Crystal record: Cs2I2S5O (Cm)

This crystal was modelled from RbIO3 (R3c; itself a constructed crystal) by replacing Rb by Cs, then replacing 83.3% of the O by S in an ordered pattern.

How was it computed?
Structure relaxed by r2SCAN in our DFT code. Relaxed separately: the hybrid HSE06 (our DFT code) and PBEsol (our DFT code).

Computing times, on virtual CPUs of a shared Intel Xeon server
Method | k-points | One run
r2SCAN (our DFT code) | 5×5×5 | 4.7 min on 1 CPU
PBEsol (our DFT code) | 5×5×5 | 2.2 min on 1 CPU
HSE06 (our DFT code) | 3×3×3 | 1.7 min on 2 CPUs
One run is the wall time to compute the 10-atom cell from scratch, at fixed geometry with those k-points, plus any analysis of its bands, orbitals and charges, which differs between methods. Semilocal runs correct the energies, forces and stresses of HSE06 (our DFT code) for a coarse k-mesh, and a single run's time leaves them out.

Spin-orbit coupling is left out of the properties listed below, though the crystal holds I. The formation energy's elemental references include the I2 molecule and the S8 molecule. The HSE06 k-mesh is coarse, which can put its gap about 0.05 eV off.

Where are the atoms?
The crystal is monoclinic (Cm). Its primitive cell in fractional coordinates:
a, b, c = 7.369, 7.369, 8.229 Å; α, β, γ = 59.57°, 120.43°, 118.62°
S 0.0474 0.4438 0.0931
S 0.4708 0.0125 0.5356
S 0.5336 0.4664 0.0481
S 0.5562 0.9526 0.0931
S 0.9875 0.5292 0.5356
O 0.0425 0.9575 0.6034
Cs 0.5019 0.4981 0.5649
Cs 0.0126 0.9874 0.9912
I 0.7578 0.2422 0.2143
I 0.2127 0.7873 0.6902

What does the calculation predict?
Property | Method and value
Band gap (eV) | r2SCAN gives 1.43, HSE06 gives 2.37, PBEsol gives 0.50
Formation energy (eV/atom) | r2SCAN gives −0.279, HSE06 gives −0.150, PBEsol gives −0.249
Volume per atom (Å³) | r2SCAN gives 31.70, HSE06 gives 33.54, PBEsol gives 28.69
Bulk modulus (GPa) | PBEsol gives 14

In r2SCAN the gap is direct in this ordered cell; the valence edge is mainly S p; the conduction edge is mainly S p and I p. Local-orbital PBEsol in the program CP2K has no result, as its relaxation didn't settle in 14 steps.

What is known of its stability?
At 0 K, r2SCAN finds a vibration that is very soft or unstable, though PBEsol finds no imaginary vibration at the zone centre. Its r2SCAN energy of mixing from CsIO3 and CsIS3 in the R3m structure is +31 meV/atom.